Relaxed structures: amorphous W61B29Si10

A learned potential made each cell by melting and quenching, and DFT then relaxed it at 0 K.

A cell of the glass, with its volume free (B28Si10W60), relaxed in r2SCAN:
98
Lattice="10.8684 0 0 0 10.8684 0 0 0 10.8684" pbc="T T T"
Si 8.827 7.154 0.007
W 8.281 4.694 0.073
B 1.227 9.199 0.062
B 2.062 2.405 0.323
Si 9.692 1.013 0.412
B 1.931 4.044 0.732
B 5.135 10.557 0.999
W 3.696 5.348 1.108
W 7.416 10.283 1.117
W 2.98 9.871 1.22
B 2.32 1.097 1.357
W 5.97 1.651 1.528
Si 10.557 8.033 1.496
W 0.744 5.749 1.568
W 6.369 4.265 1.738
B 9.974 4.307 1.672
W 4.993 8.278 1.739
W 0.397 10.493 1.84
W 3.699 2.85 1.914
W 8.633 2.611 2.012
W 0.707 2.536 2.123
B 9.146 0.388 2.367
W 8.979 6.192 2.508
Si 6.532 6.51 2.496
Si 2.845 6.975 2.859
Si 7.01 8.939 3.271
Si 2.283 0.497 3.362
W 9.369 9.316 3.424
W 4.96 10.446 3.437
B 6.69 2.85 3.502
B 5.09 1.89 3.645
W 2.183 4.545 3.599
B 3.527 8.834 3.577
W 7.454 0.72 3.836
W 4.858 4.859 3.878
W 10.335 4.166 4.008
W 0.358 7.257 3.958
W 10.169 1.211 4.185
B 8.409 2.763 4.202
B 3.754 2.914 4.262
W 7.59 4.811 4.427
W 5.335 7.479 4.418
B 2.243 8.28 4.552
B 9.499 6.101 4.714
W 1.476 2.388 5.075
Si 0.23 9.64 5.099
W 3.818 0.964 5.449
W 8.062 7.706 5.372
W 3.104 6.3 5.482
W 5.885 2.742 5.731
B 1.391 4.691 5.668
W 6.441 10.005 5.837
B 10.257 7.048 5.96
W 3.89 9.06 5.959
W 9.002 10.611 6.208
W 8.95 2.665 6.265
W 3.362 3.777 6.396
B 0.001 1.374 6.537
W 5.852 5.633 6.472
B 5.924 7.892 6.526
W 8.908 5.3 6.748
W 1.441 8.03 6.693
B 2.617 10.451 6.904
Si 7.222 1.323 7.434
W 0.402 3.633 7.358
B 10.867 6.39 7.415
W 9.406 8.139 7.704
W 4.85 0.156 7.848
W 2.021 1.443 7.781
B 5.78 9.024 7.817
W 0.284 10.152 7.751
B 4.136 5.006 7.983
Si 4.719 2.559 8.127
W 1.989 5.714 8.076
W 4.188 7.316 8.14
W 7.1 3.962 8.22
W 7.049 7.282 8.388
W 9.787 1.299 8.62
B 9.236 3.446 8.699
B 5.602 5.537 8.765
W 7.573 10.211 8.844
W 2.682 9.608 9.01
W 9.886 5.532 9.192
W 2.674 3.544 9.437
W 0.534 7.598 9.482
B 4.037 5.564 9.69
W 5.271 9.193 10.045
W 7.698 2.066 10.174
W 1.132 0.629 10.304
W 5.369 3.724 10.251
B 1.433 5.356 10.321
W 9.8 9.543 10.3
B 6.082 0.404 10.378
W 3.876 1.085 10.403
B 7.514 8.598 10.405
W 10.801 3.351 10.47
W 2.966 7.451 10.616
W 5.954 6.499 10.747

A cell of the glass, with its volume free (B30Si10W62), relaxed in r2SCAN:
102
Lattice="10.9278 0 0 0 10.9278 0 0 0 10.9278" pbc="T T T"
W 8.403 1.232 0.312
Si 5.482 4.214 0.291
W 3.733 10.442 0.315
W 9.398 9.257 0.351
W 10.671 4.707 0.537
W 8.004 4.279 0.765
W 2.265 4.317 0.929
W 6.762 9.815 0.947
B 7.885 7.759 1.01
B 2.191 8.918 1.129
W 5.939 1.913 1.302
B 9.67 2.864 1.339
W 4.263 5.817 1.751
W 1.999 1.384 1.936
B 0.455 3.13 2.035
W 9.797 6.691 1.985
B 9.149 10.553 2.109
B 8.101 2.502 2.222
W 0.363 9.656 2.221
W 4.307 8.477 2.264
W 1.795 6.982 2.358
Si 4.945 10.895 2.356
B 2.608 10.085 2.485
B 0.717 4.9 2.673
W 6.567 6.946 2.655
W 4.008 3.219 2.788
W 10.201 1.385 2.95
W 6.601 4.296 2.951
W 7.393 0.46 3.218
B 2.475 4.936 3.181
W 8.532 8.624 3.21
W 9.536 4.206 3.295
B 6.325 9.304 3.27
B 3.579 1.159 3.557
B 5.369 1.671 3.704
B 8.272 2.378 3.917
B 8.821 6.373 4.035
Si 0.062 8.064 4.051
W 1.239 3.143 4.294
W 4.079 6.217 4.348
W 1.669 0.278 4.374
B 5.451 8.156 4.352
W 2.655 8.642 4.369
B 3.235 4.088 4.627
W 4.867 10.447 4.689
W 9.864 10.494 4.85
B 7.838 3.835 4.887
W 1.104 5.903 4.898
W 5.475 3.996 5.259
W 6.896 6.488 5.282
W 6.841 1.662 5.554
W 3.819 1.942 5.608
W 7.317 9.53 5.573
W 9.532 2.231 5.71
W 9.783 4.884 5.916
W 9.411 7.599 5.999
W 0.723 9.167 6.325
Si 2.791 7.116 6.449
W 4.963 8.242 6.531
Si 3.055 10.293 6.467
B 8.491 0.344 6.637
B 0.803 4.053 6.568
W 2.947 4.451 6.711
W 1.441 1.694 6.787
Si 7.551 4.047 6.918
B 9.323 9.726 6.954
Si 5.278 5.604 7.106
W 5.475 0.195 7.331
B 10.594 3.054 7.471
B 6.503 9.348 7.614
W 0.998 6.31 7.803
W 5.261 2.883 7.899
W 10.309 0.704 8.004
Si 9.38 6.084 8.005
W 7.319 7.479 8.084
B 1.268 10.453 8.091
W 7.68 1.872 8.229
B 3.082 2.794 8.198
W 2.532 8.67 8.516
W 10.307 8.638 8.644
W 3.244 0.648 8.659
Si 4.693 7.07 8.736
W 1.153 3.602 8.995
W 8.011 10.261 8.962
W 6.797 4.922 9.129
W 9.29 3.709 9.201
W 3.713 4.906 9.37
B 10.807 5.581 9.482
W 5.347 9.28 9.499
Si 5.858 0.847 9.896
B 1.602 5.6 10.031
B 9.96 0.1 10.096
B 7.195 2.887 10.154
B 7.529 8.411 10.219
W 8.842 6.556 10.331
W 1.093 10.162 10.384
W 3.785 2.489 10.565
B 2.223 1.027 10.684
W 3.203 7.338 10.711
W 0.597 7.496 10.802
W 0.181 1.927 10.861
W 6.021 6.861 10.905

A cell of the glass, with its volume free (B28Si10W60), relaxed in r2SCAN:
98
Lattice="10.8258 0 0 0 10.8258 0 0 0 10.8258" pbc="T T T"
Si 0.873 2.585 0.14
W 6.823 5.616 0.253
W 3.937 9.231 0.434
Si 4.493 4.157 0.48
W 3.961 6.525 0.588
W 3.227 1.651 0.932
W 9.385 7.028 0.873
B 8.149 8.985 0.91
W 9.36 1.986 1.008
Si 5.351 0.344 1.06
Si 1.731 10.409 1.114
W 6.444 2.851 1.306
W 10.088 10 1.284
W 6.325 7.917 1.516
B 2.516 8.046 1.611
B 10.395 5.056 1.695
W 1.391 6.091 1.656
W 7.638 0.147 1.997
W 8.502 4.275 2.039
B 0.011 8.131 2.275
W 2.883 3.841 2.507
W 0.936 1.558 2.717
W 5.316 5.143 2.715
Si 7.601 6.236 2.941
B 9.668 0.706 3.03
W 8.619 8.418 3.21
W 3.223 10.333 3.155
W 5.284 1.724 3.307
W 3.941 7.51 3.254
Si 0.493 3.964 3.394
W 5.771 9.679 3.358
W 10.172 6.181 3.584
Si 1.46 7.752 3.623
B 3.071 1.767 3.65
W 8.261 2.284 3.753
W 0.348 9.925 3.761
B 6.852 0.487 4.156
B 9.085 4.389 4.509
W 2.388 5.565 4.469
B 1.904 0.58 4.697
W 6.289 7.265 4.724
B 4.627 5.694 4.816
W 6.736 4.434 4.881
W 8.677 10.39 4.903
B 4.41 9.047 4.986
W 4.344 3.416 5.1
W 10.524 1.489 5.283
W 1.903 2.806 5.3
W 4.101 0.547 5.542
W 2.283 9.063 5.588
W 10.353 7.99 5.659
B 8.069 8.266 5.72
W 6.661 1.736 5.874
W 0.188 4.858 6.019
W 8.549 6.06 6.067
W 6.309 9.619 6.089
B 10.495 10.311 6.256
W 8.898 3.138 6.447
W 4.256 7.198 6.424
B 5.084 4.962 6.587
Si 1.588 6.867 6.691
B 6.444 5.886 6.892
W 1.894 0.426 7.06
B 3.241 2.306 7.145
W 2.972 4.677 7.271
B 10.617 0.776 7.61
W 8.569 10.754 7.756
Si 5.966 0.386 7.917
B 7.523 2.1 7.878
W 5.344 2.965 7.913
W 0.404 9.121 7.943
B 10.066 4.38 8.037
W 7.255 7.685 7.96
W 0.959 2.861 8.078
B 0.991 5.181 8.373
W 10.192 6.675 8.394
W 4.761 8.989 8.352
W 7.821 4.805 8.563
B 3.227 3.052 8.742
W 5.1 5.764 8.845
W 2.584 7.077 8.892
W 3.855 0.938 9.095
W 9.411 2.299 9.086
Si 2.477 9.658 9.163
B 8.391 6.59 9.734
W 9.092 8.838 9.66
W 0.349 0.344 9.811
W 7.01 1.534 9.946
B 6.177 3.786 9.898
W 2.323 4.464 10.119
B 0.919 6.16 10.066
B 5.48 7.707 10.144
W 6.619 9.74 10.132
B 8.855 0.246 10.323
B 4.989 2.394 10.331
W 10.19 4.598 10.418
B 8.035 3.602 10.588
W 0.949 8.298 10.73

A cell of the glass, with its volume free (B30Si10W62), relaxed in r2SCAN:
102
Lattice="10.9772 0 0 0 10.9772 0 0 0 10.9772" pbc="T T T"
W 8.78 2.715 0.026
W 9.256 7.693 0.076
B 6.686 2.013 0.18
B 1.842 2.554 0.179
W 0.733 6.456 0.186
W 4.341 3.139 0.326
B 4.902 10.283 0.445
B 10.126 9.823 0.452
W 7.891 0.034 0.577
Si 3.102 6.021 0.649
W 4.431 8.191 0.692
W 6.886 7.052 1.063
B 0.215 8.467 1.279
B 9.933 0.355 1.476
W 9.444 5.047 1.501
W 6.746 3.871 1.557
W 1.108 10.554 1.685
W 5.48 1.066 1.762
W 1.721 4.439 1.95
W 10.83 2.412 2.028
Si 2.927 2.01 2.072
B 8.626 2.885 2.327
W 4.725 5.544 2.34
W 3.67 10.286 2.39
W 9.457 9.407 2.55
W 6.798 9.356 2.581
B 7.323 5.632 2.709
W 2.164 7.925 2.687
B 4.926 3.168 2.784
W 10.745 6.933 2.907
B 10.5 0.45 3.08
B 10.858 4.616 3.131
Si 4.621 8.098 3.2
B 6.283 7.001 3.258
B 1.617 9.848 3.818
W 6.886 2.288 3.921
W 1.769 1.158 4.038
W 8.29 7.104 4.036
B 5.586 10.565 3.969
Si 9.369 1.804 4.131
W 8.846 4.411 4.082
W 3.39 4.071 4.265
Si 1.564 5.807 4.302
W 4.351 1.363 4.419
W 6.144 4.918 4.494
B 10.013 8.374 4.538
B 8.334 9.303 4.497
W 0.484 3.485 4.906
W 3.523 9.54 4.976
W 3.825 6.722 5.071
W 10.272 10.522 5.068
W 6.246 8.564 5.268
W 1.119 8.203 5.443
W 7.589 0.253 5.51
B 5.168 3.143 5.465
B 1.546 10.445 5.598
W 10.462 6.145 5.807
B 5.326 10.646 5.868
B 5.747 6.417 5.978
Si 1.094 1.402 6.338
B 9.526 4.206 6.268
W 7.458 3.196 6.356
W 2.973 3.001 6.629
W 7.777 6.035 6.569
W 9.001 8.539 6.581
W 9.767 1.967 6.785
W 2.229 5.951 7
B 4.691 9.261 6.968
W 3.309 0.139 7.13
W 5.564 1.613 7.06
W 5.104 4.586 7.211
B 9.082 10.766 7.197
W 0.526 4.042 7.568
Si 2.262 8.616 7.605
W 0.326 10.286 7.633
W 6.752 9.953 7.721
W 5.438 7.297 7.933
W 10.872 7.301 8.366
W 8.998 4.341 8.474
B 6.877 5.441 8.54
B 3.885 5.784 8.45
W 8.141 1.278 8.737
W 1.46 1.788 8.786
Si 7.805 7.671 8.795
Si 3.958 2.411 8.892
B 2.143 10.548 8.938
B 10.172 2.479 8.955
W 6.517 3.297 9.337
W 4.167 9.424 9.296
W 9.228 9.721 9.3
W 2.767 7.181 9.501
W 2.545 4.373 9.603
B 7.198 10.306 9.748
W 5.535 0.706 9.787
B 9.998 5.781 9.942
B 5.771 7.787 10.022
W 5.269 5.563 10.226
W 0.998 9.089 10.169
W 10.721 0.812 10.435
W 0.124 3.83 10.448
Si 7.871 5.321 10.463
W 2.894 0.496 10.818

A cell of the glass, with its volume free (B28Si10W60), relaxed in r2SCAN:
98
Lattice="10.8607 0 0 0 10.8607 0 0 0 10.8607" pbc="T T T"
B 7.846 2.923 0.015
Si 5.379 0.247 0.2
W 10.095 10.29 0.229
B 0.571 1.285 0.288
B 1.459 10.46 0.395
W 5.617 2.921 0.61
W 7.47 5.086 0.664
B 8.233 7.228 0.754
W 7.804 0.837 0.997
W 3.288 3.887 1.037
B 0.871 6.771 1.207
W 5.903 7.789 1.179
W 3.39 9.616 1.234
W 9.665 3.365 1.34
B 1.494 2.449 1.404
B 7.521 3.039 1.845
W 1.07 4.716 1.763
W 3.082 6.862 1.799
W 0.554 8.745 2.146
W 3.808 1.37 2.201
W 9.671 6.242 2.158
B 9.556 0.106 2.311
B 7.434 6.616 2.353
W 8.382 8.838 2.419
W 1.045 0.568 2.542
W 5.366 5.46 2.652
B 4.396 3.405 2.842
W 5.697 10.18 2.792
B 7.842 0.116 3.042
B 4.623 8.102 3.127
B 3.134 4.91 3.185
W 6.208 1.959 3.323
W 7.917 4.677 3.525
W 8.964 1.935 3.575
W 1.15 6.552 3.738
W 2.72 9.29 3.67
W 1.878 3.014 3.756
Si 10.393 4.135 3.831
B 9.994 7.757 3.784
W 6.628 7.638 4.195
W 10.231 10.015 4.214
B 9.696 6.047 4.352
W 3.545 0.844 4.675
W 3.838 6.597 4.754
B 8.703 8.446 4.835
W 4.366 3.846 4.991
B 5.638 0.689 5.072
Si 1.069 0.868 5.198
W 7.467 10.39 5.171
Si 6.351 5.385 5.338
W 4.893 9.363 5.251
Si 1.737 8.118 5.581
Si 1.878 4.981 5.745
W 6.796 2.533 5.817
Si 9.431 1.006 5.87
W 0.069 3.026 6.102
W 8.916 4.861 6.127
W 10.361 7.219 6.102
B 3.488 7.929 6.649
W 2.788 2.535 6.66
W 10.754 9.908 6.78
W 2.565 10.292 6.776
W 5.681 7.321 6.885
W 8.102 8.189 6.984
B 5.084 3.154 7.183
B 6.277 9.564 7.202
W 5.165 0.743 7.267
Si 8.729 2.597 7.44
W 3.758 5.238 7.45
B 4.517 9.276 7.483
W 8.053 0.054 7.795
W 6.736 4.668 7.758
W 0.517 5.082 7.896
B 9.353 6.313 8.04
W 1.525 7.712 7.998
B 10.637 3.016 8.316
B 3.298 1.118 8.42
W 1.123 1.237 8.483
B 5.522 6.278 8.657
Si 3.77 7.392 8.771
B 0.932 9.834 8.76
B 10.185 10.724 8.781
W 6.655 2.343 8.997
W 9.846 8.496 8.996
W 3.921 3.19 9.139
W 8.938 4.282 9.266
W 5.646 8.844 9.423
W 3.185 9.932 9.381
W 7.536 6.777 9.475
W 9.482 1.692 9.853
W 2.192 5.795 10.122
W 0.853 3.431 10.21
W 10.295 6.168 10.376
W 4.896 5.661 10.546
W 1.318 8.304 10.524
W 2.816 1.36 10.694
Si 7.853 9.108 10.669
B 3.943 7.849 10.773

A cell of the glass, with its volume free (B30Si10W62), relaxed in r2SCAN:
102
Lattice="10.9791 0 0 0 10.9791 0 0 0 10.9791" pbc="T T T"
W 5.556 4.795 0.006
W 4.62 9.884 0.029
W 7.08 0.303 0.502
B 3.356 5.127 0.689
W 1.056 1.611 0.935
W 8.989 6.763 0.919
W 6.97 8.56 1.039
Si 2.125 10.237 0.953
Si 7.063 3.029 1.062
B 7.533 5.084 1.085
B 0.031 5.814 1.095
Si 3.831 2.954 1.224
W 4.554 7.253 1.228
W 9.532 3.903 1.353
W 1.531 4.107 1.46
Si 2.172 6.631 1.629
W 0.29 8.183 1.552
B 6.644 6.434 1.698
W 4.57 0.706 1.926
Si 9.26 10.004 1.858
B 10.139 1.05 2.051
B 5.301 9.346 2.139
B 6.543 1.348 2.309
W 3.891 4.963 2.96
W 3.338 9.526 3.005
W 0.848 10.718 3.049
W 8.238 2.225 3.219
W 7.604 5.105 3.303
W 0.396 5.709 3.341
W 6.98 10.352 3.283
W 5.443 2.854 3.448
B 3.615 7.247 3.388
W 8.624 7.866 3.361
W 2.614 1.912 3.532
W 0.016 2.621 3.469
B 10.47 9.081 3.644
B 9.591 4.315 3.666
W 5.807 7.503 3.71
Si 1.488 7.976 3.847
B 1.944 4.085 3.861
W 9.376 0.145 4.296
B 2.352 10.919 4.85
W 4.555 0.552 4.938
B 7.11 2.966 4.997
B 7.358 6.606 5.102
B 10.112 8.054 5.058
W 5.886 4.88 5.344
W 9.526 5.988 5.263
Si 5.792 9.516 5.331
W 3.381 6.006 5.391
W 3.492 8.658 5.469
W 3.524 3.425 5.581
W 0.563 9.632 5.623
W 0.477 1.26 5.729
B 5.615 2.424 5.651
W 9.165 3.282 5.706
W 0.828 4.297 5.821
B 2.706 1.395 5.924
W 7.983 8.72 5.929
W 7.294 0.685 6.092
W 0.989 6.967 6.117
B 9.537 10.555 6.554
W 5.728 7.29 6.745
W 2.73 10.517 7.219
W 7.932 5.839 7.25
W 6.901 3.167 7.38
B 10.665 3.459 7.523
W 9.92 8.294 7.504
W 4.494 1.748 7.552
B 1.262 8.739 7.583
W 9.557 1.602 7.77
W 1.658 2.339 7.801
Si 2.304 4.989 7.76
W 5.408 10.055 7.834
W 3.196 7.498 7.886
W 4.929 4.905 8.01
B 8.994 3.791 8.122
W 10.479 5.569 8.152
B 6.603 1.115 8.326
W 0.237 10.615 8.322
B 0.924 7.246 8.382
W 8.206 10.445 8.476
B 6.527 6.118 8.972
B 3.677 9.443 9.016
W 8.013 7.728 9.426
W 5.293 7.796 9.621
B 0.775 1.413 9.67
W 2.947 0.599 9.755
W 8.045 2.318 9.804
W 10.786 3.349 9.862
W 2.885 3.527 9.863
W 8.176 4.939 9.916
Si 3.667 6.005 9.86
W 1.77 8.835 9.858
B 6.636 9.574 9.89
W 5.23 2.01 10.126
W 1.286 6.043 10.205
Si 10.161 8.907 10.196
B 0.869 10.846 10.418
B 10.206 5.377 10.546
B 8.288 9.701 10.572
W 9.734 0.604 10.701
